Relaxed point defects in Pr2S2Se (I-42d)

Each is one defect in a periodic cell, named by the atoms that it adds and removes. Nearby atoms may have rearranged, and its site needn't be the most stable one. Unless it was free, the lattice is the bulk crystal's, which may come from another functional.

Pr in place of one S atom (Pr33S31Se16, charge +5), relaxed in r2SCAN+rVV10:
80
Lattice="-8.7537 -8.7537 0 8.7537 -8.7537 0 4.3768 -4.3768 13.0856" pbc="T T T"
S -0.693 -14.547 0.395
S 0.694 -11.599 0.418
S -0.706 -5.783 0.363
S 0.704 -2.846 0.406
Pr 2.1 -5.537 1.021
Pr -2.064 -3.045 1.039
Pr 2.051 -14.284 1.086
Pr -2.064 -11.848 1.052
Se -5.054 -11.574 1.738
Se 3.693 -11.574 1.719
Se -3.734 -5.842 1.741
Se 5.06 -5.821 1.74
Pr -4.375 -8.704 2.132
Pr 4.375 -8.708 2.113
S 1.602 -16.786 2.733
S 7.156 -9.359 2.731
S -1.593 -9.344 2.731
S 1.589 -8.012 2.704
Pr -0.981 -6.487 2.999
Pr -1.018 -15.34 3.144
Pr 1.018 -10.776 3.138
Pr 0.993 -2.129 3.225
S 7.184 -12.466 3.795
S 1.54 -4.978 3.824
S 1.536 -13.648 3.929
S -1.524 -12.461 3.905
Pr -4.408 -13.09 4.346
Pr 4.416 -13.072 4.371
Se -5.114 -10.22 4.79
Se 3.649 -10.22 4.792
Se 5.07 -7.207 4.795
Se -3.419 -7.156 4.915
Pr 2.138 -16.264 5.445
Pr -2.253 -9.99 5.416
Pr 2.22 -7.399 5.415
Pr 6.664 -10.037 5.46
S -0.627 -15.779 6.082
S 9.408 -10.054 6.107
S 0.502 -9.876 6.074
Pr 0 -13.041 6.523
S 2.953 -4.994 6.931
S 2.769 -13.702 7.016
S -2.782 -12.411 7
S 5.786 -12.397 6.971
Pr -5.746 -10.988 7.601
Pr 5.518 -6.418 7.643
Pr 3.249 -10.915 7.652
Pr 5.452 -15.097 7.766
Se -2.83 -9.302 8.237
Se 5.894 -9.339 8.243
Se 2.858 -16.745 8.293
Se 2.812 -8.004 8.265
Pr -0.007 -17.421 8.702
Pr -0.006 -8.764 8.856
S 8.084 -14.739 9.081
S -0.636 -14.582 9.189
S 0.619 -11.566 9.155
S 9.351 -11.492 9.243
Pr 6.551 -12.016 9.833
Pr 2.155 -5.335 9.808
Pr -2.286 -12.041 9.933
Pr 2.219 -14.095 9.957
S 3.694 -20.218 10.31
S 3.723 -11.465 10.361
S 4.983 -5.881 10.359
S 4.993 -14.618 10.461
Pr 4.35 -17.451 10.947
Pr 4.361 -8.667 10.932
Se 7.233 -9.334 11.305
Se 1.483 -16.763 11.35
Se -1.537 -9.375 11.374
Se 1.487 -8.033 11.352
Pr -1.249 -15.119 12.03
Pr 7.516 -15.116 11.997
Pr 1.201 -11.009 12.023
Pr 9.978 -11.009 12.003
S 10.214 -13.772 12.634
S 7.28 -12.356 12.646
S 1.464 -13.757 12.704
S -1.483 -12.365 12.684

Pr in place of one S atom (Pr33S31Se16, charge +4, atomic moments summing to 0.4 μB), relaxed in r2SCAN+rVV10:
80
Lattice="-8.7537 -8.7537 0 8.7537 -8.7537 0 4.3768 -4.3768 13.0856" pbc="T T T"
S -0.694 -14.544 0.396
S 0.693 -11.597 0.407
S -0.708 -5.782 0.382
S 0.704 -2.837 0.407
Pr 2.072 -5.542 1.03
Pr -2.059 -3.054 1.043
Pr 2.052 -14.29 1.083
Pr -2.063 -11.841 1.058
Se -5.047 -11.559 1.735
Se 3.696 -11.57 1.718
Se -3.729 -5.832 1.739
Se 5.053 -5.812 1.733
Pr -4.371 -8.692 2.147
Pr 4.372 -8.696 2.123
S 1.592 -16.792 2.729
S 7.155 -9.356 2.732
S -1.588 -9.34 2.725
S 1.591 -8.029 2.699
Pr 1.026 -10.792 3.145
Pr -0.992 -6.482 3.096
Pr -1.031 -15.332 3.152
Pr 0.999 -2.128 3.232
S 7.175 -12.45 3.805
S 1.561 -4.959 3.809
S 1.533 -13.656 3.915
S -1.529 -12.458 3.901
Pr -4.412 -13.092 4.355
Pr 4.401 -13.067 4.363
Se -5.085 -10.215 4.799
Se 3.665 -10.211 4.786
Se 5.045 -7.198 4.792
Se -3.522 -7.153 4.881
Pr 2.136 -16.262 5.443
Pr -2.195 -9.929 5.423
Pr 2.11 -7.417 5.425
Pr 6.662 -10.02 5.461
S -0.635 -15.782 6.079
S 0.576 -10.063 6.091
S 9.411 -10.063 6.107
Pr -0.004 -13.025 6.525
S 2.938 -4.991 6.945
S 2.766 -13.706 7.009
S -2.783 -12.406 6.999
S 5.785 -12.392 6.963
Pr -5.731 -10.987 7.597
Pr 3.229 -10.921 7.635
Pr 5.508 -6.416 7.625
Pr 5.526 -15.112 7.718
Se -2.84 -9.317 8.245
Se 5.893 -9.336 8.245
Se 2.863 -16.744 8.29
Se 2.807 -8.009 8.262
Pr -0.004 -17.418 8.7
Pr -0.013 -8.75 8.822
S 8.095 -14.715 9.132
S -0.633 -14.583 9.189
S 0.616 -11.563 9.176
S 9.357 -11.484 9.245
Pr 6.553 -12.025 9.824
Pr 2.159 -5.335 9.814
Pr 2.232 -14.094 9.945
Pr -2.281 -12.038 9.929
S 3.696 -20.218 10.316
S 5.007 -14.627 10.419
S 3.724 -11.468 10.356
S 4.988 -5.885 10.354
Pr 4.352 -17.445 10.94
Pr 4.361 -8.673 10.936
Se 7.234 -9.334 11.308
Se 1.488 -8.034 11.35
Se 1.487 -16.762 11.352
Se -1.535 -9.372 11.368
Pr -1.243 -15.121 12.029
Pr 7.517 -15.116 11.997
Pr 1.209 -11.006 12.027
Pr 9.974 -11.009 12.007
S 10.218 -13.77 12.643
S 7.279 -12.357 12.64
S 1.467 -13.756 12.696
S -1.482 -12.366 12.683

Pr in place of one Se atom (Pr33S32Se15, charge +1, atomic moments summing to 1.1 μB), relaxed in r2SCAN+rVV10:
80
Lattice="-8.7537 -8.7537 0 8.7537 -8.7537 0 4.3768 -4.3768 13.0856" pbc="T T T"
S -0.77 -14.633 0.382
S 0.709 -11.692 0.426
S 0.823 -3.034 0.43
S -0.76 -6.09 0.57
Pr 1.942 -14.529 0.994
Pr -2.062 -11.901 1.04
Pr -1.775 -2.492 0.952
Pr 2.033 -5.703 1.074
Pr -3.209 -5.32 1.509
Se -5.027 -11.666 1.763
Se 3.831 -11.679 1.779
Se 5.027 -5.901 1.75
Pr -4.355 -8.803 2.048
Pr 4.354 -8.722 2.199
S 1.584 -16.916 2.701
S -1.518 -9.409 2.751
S 7.199 -9.215 2.82
S 1.66 -8.144 2.795
Pr 1.007 -10.953 3.249
Pr -1.002 -15.239 3.321
Pr 1.113 -2.215 3.334
Pr -0.788 -6.658 3.463
S 7.076 -12.49 3.593
S 1.619 -13.761 3.755
S -1.576 -12.486 3.802
S 1.638 -5.023 3.852
Se -3.714 -6.922 4.273
Pr -4.364 -13.116 4.392
Pr 4.293 -12.909 4.608
Se -4.973 -10.172 4.813
Se 5.057 -7.197 4.835
Se 3.687 -10.111 4.874
Pr 2.093 -16.237 5.407
Pr -2.008 -10.096 5.482
Pr 6.708 -9.964 5.494
Pr 2.074 -7.518 5.568
S -0.657 -16.043 6.117
S 0.715 -10.263 6.128
S 9.45 -10.272 6.082
S -0.751 -7.356 6.229
S -2.909 -12.463 6.946
S 2.892 -13.835 6.973
S 5.894 -12.441 6.976
S 2.893 -5.086 6.986
Pr 5.582 -15.222 7.543
Pr -5.621 -11.069 7.568
Pr 3.111 -11.049 7.646
Pr 5.615 -6.453 7.635
Se 2.858 -16.843 8.215
Se -2.908 -9.434 8.234
Se 5.859 -9.422 8.287
Se 2.782 -8.111 8.408
Pr -0.055 -8.795 8.747
Pr 8.751 -8.777 8.662
S 0.573 -11.614 9.192
S 9.346 -11.562 9.238
S -0.668 -14.756 9.269
S 8.109 -14.766 9.337
Pr 2.169 -14.18 9.783
Pr -2.26 -12.171 9.811
Pr 6.542 -12.155 9.829
Pr 2.157 -5.366 9.782
S 3.694 -20.313 10.311
S 5.003 -14.757 10.286
S 3.704 -11.594 10.362
S 4.945 -6.025 10.374
Pr 4.348 -17.534 10.876
Pr 4.304 -8.831 10.975
Se 1.504 -16.856 11.286
Se -1.58 -9.476 11.319
Se 7.198 -9.481 11.336
Se 1.476 -8.233 11.66
Pr 1.044 -11.264 11.901
Pr -1.212 -15.275 12.013
Pr 9.906 -10.994 11.986
Pr 7.476 -15.242 12.061
S 1.469 -13.931 12.642
S 10.138 -13.69 12.551
S -1.573 -12.555 12.579
S 7.198 -12.487 12.695

Pr in place of one Se atom (Pr33S32Se15, charge +3, atomic moments summing to 1.1 μB), relaxed in r2SCAN+rVV10:
80
Lattice="-8.7537 -8.7537 0 8.7537 -8.7537 0 4.3768 -4.3768 13.0856" pbc="T T T"
S -0.835 -14.671 0.407
S 0.693 -11.728 0.419
S 0.834 -3.055 0.415
S -0.954 -5.99 0.641
Pr -1.754 -2.517 0.907
Pr 1.767 -14.602 0.977
Pr -2.056 -11.919 1.051
Pr 2.019 -5.705 1.074
Pr -3.46 -5.259 1.536
Se -5.043 -11.669 1.77
Se 3.779 -11.61 1.772
Se 4.999 -5.883 1.758
Pr -4.35 -8.871 2.053
Pr 4.355 -8.703 2.196
S 1.584 -16.948 2.692
S -1.546 -9.406 2.761
S 7.196 -9.264 2.811
S 1.617 -8.133 2.791
Pr 0.993 -10.95 3.255
Pr -1.044 -15.257 3.369
Pr 1.104 -2.223 3.351
S 7.019 -12.573 3.515
Pr -0.792 -6.65 3.494
S 1.633 -13.781 3.714
S -1.572 -12.489 3.814
S 1.615 -5.03 3.86
Se -3.733 -6.926 4.227
Pr -4.37 -13.109 4.413
Pr 4.291 -12.89 4.611
Se -4.97 -10.169 4.821
Se 5.063 -7.197 4.839
Se 3.683 -10.101 4.863
Pr 2.085 -16.246 5.402
Pr -1.996 -10.11 5.513
Pr 6.704 -9.955 5.507
Pr 2.11 -7.517 5.581
S -0.655 -16.048 6.127
S 9.446 -10.281 6.083
S 0.73 -10.233 6.129
S -0.749 -7.351 6.21
S 2.908 -13.841 6.951
S -2.902 -12.454 6.971
S 5.909 -12.438 6.952
S 2.905 -5.084 6.985
Pr 5.597 -15.216 7.549
Pr -5.615 -11.074 7.585
Pr 3.115 -11.043 7.64
Pr 5.63 -6.44 7.643
Se 2.877 -16.846 8.209
Se -2.865 -9.43 8.292
Se 5.869 -9.42 8.289
Se 2.812 -8.097 8.399
Pr 8.759 -8.781 8.662
Pr -0.029 -8.774 8.768
S 0.592 -11.624 9.146
S 9.364 -11.563 9.235
S -0.652 -14.753 9.267
S 8.114 -14.755 9.322
Pr 2.191 -14.23 9.728
Pr -2.236 -12.159 9.822
Pr 6.571 -12.152 9.801
Pr 2.163 -5.358 9.787
S 3.709 -20.304 10.334
S 5.016 -14.756 10.286
S 3.752 -11.595 10.348
S 4.974 -5.995 10.394
Pr 4.365 -17.527 10.885
Pr 4.344 -8.789 10.926
Se 1.513 -16.852 11.29
Se 7.203 -9.475 11.342
Se -1.507 -9.495 11.425
Se 1.487 -8.216 11.6
Pr 1.252 -11.311 11.792
Pr -1.193 -15.272 11.997
Pr 9.875 -10.996 11.981
Pr 7.457 -15.215 12.05
S 10.127 -13.693 12.566
S -1.455 -12.524 12.628
S 1.52 -13.925 12.66
S 7.184 -12.467 12.699

Pr in place of one Se atom (Pr33S32Se15, charge -1), relaxed in r2SCAN+rVV10:
80
Lattice="-8.7537 -8.7537 0 8.7537 -8.7537 0 4.3768 -4.3768 13.0856" pbc="T T T"
S -0.751 -14.608 0.378
S 0.717 -11.663 0.43
S 0.803 -3.021 0.453
S -0.676 -6.144 0.589
Pr 2.009 -14.485 1.016
Pr -2.067 -11.866 1.047
Pr -1.806 -2.478 0.993
Pr 2.038 -5.691 1.091
Pr -3.141 -5.359 1.465
Se 3.868 -11.687 1.783
Se -5.015 -11.631 1.769
Se 5.041 -5.889 1.753
Pr -4.351 -8.731 2.035
Pr 4.353 -8.719 2.213
S 1.579 -16.882 2.718
S -1.489 -9.384 2.752
S 7.21 -9.19 2.845
S 1.694 -8.12 2.806
Pr -0.983 -15.216 3.299
Pr 1.017 -10.932 3.25
Pr 1.107 -2.198 3.317
Pr -0.758 -6.648 3.47
S 7.056 -12.49 3.612
S 1.592 -13.737 3.78
S -1.581 -12.465 3.801
S 1.654 -4.991 3.868
Se -3.685 -6.92 4.306
Pr -4.361 -13.105 4.395
Pr 4.263 -12.91 4.585
Se -4.985 -10.159 4.807
Se 5.061 -7.177 4.846
Se 3.689 -10.098 4.882
Pr 2.101 -16.22 5.424
Pr -2.023 -10.059 5.468
Pr 6.701 -9.952 5.503
Pr 2.059 -7.517 5.576
S -0.652 -16.022 6.124
S 0.7 -10.268 6.12
S 9.446 -10.258 6.083
S -0.735 -7.342 6.26
S -2.906 -12.453 6.943
S 2.88 -13.831 6.997
S 5.886 -12.428 6.992
S 2.891 -5.075 7.003
Pr 5.575 -15.207 7.513
Pr -5.619 -11.056 7.569
Pr 3.118 -11.051 7.634
Pr 5.61 -6.447 7.643
Se 2.844 -16.842 8.223
Se -2.936 -9.418 8.209
Se 5.858 -9.405 8.294
Se 2.765 -8.116 8.438
Pr -0.073 -8.788 8.722
Pr 8.753 -8.76 8.669
S 0.556 -11.591 9.205
S 9.339 -11.546 9.248
S -0.674 -14.747 9.282
S 8.116 -14.76 9.356
Pr 2.153 -14.109 9.835
Pr -2.254 -12.161 9.823
Pr 6.528 -12.145 9.846
Pr 2.162 -5.369 9.795
S 3.692 -20.308 10.308
S 4.998 -14.753 10.276
S 3.69 -11.575 10.374
S 4.935 -6.026 10.379
Pr 4.337 -17.522 10.872
Pr 4.277 -8.849 11.024
Se 1.497 -16.832 11.3
Se -1.613 -9.459 11.287
Se 7.196 -9.471 11.345
Se 1.461 -8.234 11.714
Pr 0.935 -11.223 11.945
Pr -1.242 -15.262 12.028
Pr 9.917 -10.977 11.997
Pr 7.491 -15.243 12.072
S 10.156 -13.674 12.556
S -1.627 -12.553 12.578
S 1.451 -13.906 12.661
S 7.208 -12.489 12.697

Pr in place of one Se atom (Pr33S32Se15, charge +2, atomic moments summing to 0.5 μB), relaxed in r2SCAN+rVV10:
80
Lattice="-8.7537 -8.7537 0 8.7537 -8.7537 0 4.3768 -4.3768 13.0856" pbc="T T T"
S -0.803 -14.663 0.405
S 0.693 -11.717 0.424
S 0.844 -3.041 0.421
S -0.849 -6.044 0.572
Pr -1.736 -2.472 0.918
Pr 1.848 -14.578 1.031
Pr -2.067 -11.915 1.051
Pr 2.02 -5.699 1.076
Pr -3.334 -5.187 1.413
Se -5.029 -11.646 1.775
Se 3.767 -11.615 1.787
Se 5.004 -5.884 1.758
Pr -4.345 -8.784 2.032
Pr 4.344 -8.703 2.206
S 1.573 -16.938 2.705
S -1.543 -9.416 2.755
S 7.187 -9.238 2.828
S 1.629 -8.137 2.796
Pr 0.985 -10.947 3.257
Pr 1.122 -2.217 3.344
Pr -1.039 -15.245 3.359
Pr -0.822 -6.669 3.446
S 7.018 -12.56 3.51
S 1.587 -13.766 3.764
S -1.589 -12.484 3.816
S 1.611 -5.027 3.855
Se -3.728 -6.9 4.229
Pr -4.378 -13.107 4.405
Pr 4.269 -12.9 4.588
Se -4.965 -10.158 4.824
Se 5.051 -7.192 4.841
Se 3.679 -10.1 4.876
Pr 2.091 -16.242 5.406
Pr -2.007 -10.106 5.507
Pr 6.701 -9.965 5.506
Pr 2.077 -7.513 5.573
S -0.66 -16.057 6.125
S 0.718 -10.254 6.142
S 9.445 -10.286 6.082
S -0.759 -7.36 6.208
S 2.902 -13.845 6.961
S -2.909 -12.46 6.965
S 5.899 -12.447 6.953
S 2.894 -5.084 6.988
Pr 5.594 -15.225 7.54
Pr -5.613 -11.074 7.582
Pr 3.115 -11.055 7.639
Pr 5.622 -6.449 7.639
Se 2.881 -16.853 8.214
Se -2.861 -9.44 8.302
Se 5.868 -9.428 8.291
Se 2.81 -8.105 8.394
Pr 8.761 -8.784 8.661
Pr -0.025 -8.783 8.765
S 0.597 -11.633 9.183
S 9.361 -11.566 9.24
S -0.656 -14.763 9.266
S 8.115 -14.765 9.327
Pr 2.19 -14.225 9.748
Pr -2.241 -12.179 9.829
Pr 6.561 -12.158 9.806
Pr 2.163 -5.364 9.786
S 3.708 -20.311 10.33
S 5.018 -14.767 10.285
S 3.732 -11.606 10.35
S 4.961 -6.015 10.382
Pr 4.377 -17.543 10.908
Pr 4.34 -8.813 10.947
Se 1.525 -16.867 11.283
Se 7.208 -9.482 11.337
Se -1.486 -9.494 11.438
Se 1.505 -8.201 11.602
Pr 1.177 -11.302 11.847
Pr -1.191 -15.278 12.008
Pr 9.889 -10.994 11.99
Pr 7.461 -15.212 12.058
S 1.504 -13.94 12.63
S 10.114 -13.689 12.558
S -1.518 -12.553 12.591
S 7.18 -12.468 12.7

Pr in place of one Se atom (Pr33S32Se15, charge +4, atomic moments summing to 0.5 μB), relaxed in r2SCAN+rVV10:
80
Lattice="-8.7537 -8.7537 0 8.7537 -8.7537 0 4.3768 -4.3768 13.0856" pbc="T T T"
S -0.804 -14.655 0.41
S 0.71 -11.72 0.433
S 0.863 -3.078 0.43
S -0.867 -6.09 0.577
Pr -1.676 -2.372 0.864
Pr 1.81 -14.567 1.025
Pr -2.045 -11.91 1.052
Pr 2.055 -5.709 1.09
Pr -3.247 -5.167 1.413
Se -5.028 -11.673 1.778
Se 3.812 -11.675 1.761
Se 5.017 -5.896 1.77
Pr -4.351 -8.866 2.026
Pr 4.346 -8.711 2.194
S 1.578 -16.945 2.687
S -1.547 -9.417 2.77
S 7.189 -9.246 2.841
S 1.622 -8.145 2.807
Pr 0.984 -10.959 3.263
Pr -1.047 -15.243 3.376
S 7.005 -12.592 3.449
Pr 1.126 -2.218 3.365
Pr -0.772 -6.689 3.497
S 1.601 -13.769 3.766
S -1.583 -12.488 3.82
S 1.603 -5.034 3.868
Se -3.756 -6.852 4.054
Pr -4.374 -13.111 4.421
Pr 4.276 -12.903 4.66
Se -4.95 -10.134 4.821
Se 3.68 -10.125 4.847
Se 5.052 -7.205 4.849
Pr 2.072 -16.248 5.399
Pr -1.991 -10.142 5.527
Pr 6.699 -9.938 5.527
Pr 2.118 -7.515 5.593
S -0.662 -16.053 6.136
S 9.444 -10.28 6.082
S 0.739 -10.226 6.157
S -0.789 -7.363 6.191
S 2.918 -13.845 6.957
S -2.914 -12.466 6.979
S 5.906 -12.441 6.95
S 2.896 -5.078 6.983
Pr 5.586 -15.224 7.577
Pr -5.623 -11.061 7.577
Pr 3.117 -11.032 7.669
Pr 5.618 -6.452 7.656
Se 2.876 -16.839 8.211
Se -2.873 -9.441 8.297
Se 5.856 -9.431 8.309
Se 2.803 -8.095 8.417
Pr -0.043 -8.77 8.749
Pr 8.755 -8.781 8.669
S 0.577 -11.667 9.13
S 9.354 -11.562 9.236
S -0.667 -14.757 9.272
S 8.112 -14.769 9.321
Pr 2.191 -14.248 9.747
Pr -2.287 -12.174 9.821
Pr 6.563 -12.152 9.819
Pr 2.154 -5.342 9.765
S 3.689 -20.299 10.332
S 5.017 -14.759 10.301
S 3.717 -11.607 10.361
S 4.95 -6 10.415
Pr 4.365 -17.533 10.898
Pr 4.346 -8.813 10.952
Se 1.515 -16.84 11.296
Se 7.212 -9.479 11.347
Se -1.504 -9.508 11.417
Se 1.5 -8.232 11.638
Pr 1.12 -11.3 11.727
Pr -1.193 -15.276 11.994
Pr 7.452 -15.215 12.046
Pr 9.884 -10.978 11.983
S 10.081 -13.681 12.533
S 1.507 -13.896 12.64
S -1.476 -12.514 12.64
S 7.17 -12.473 12.712
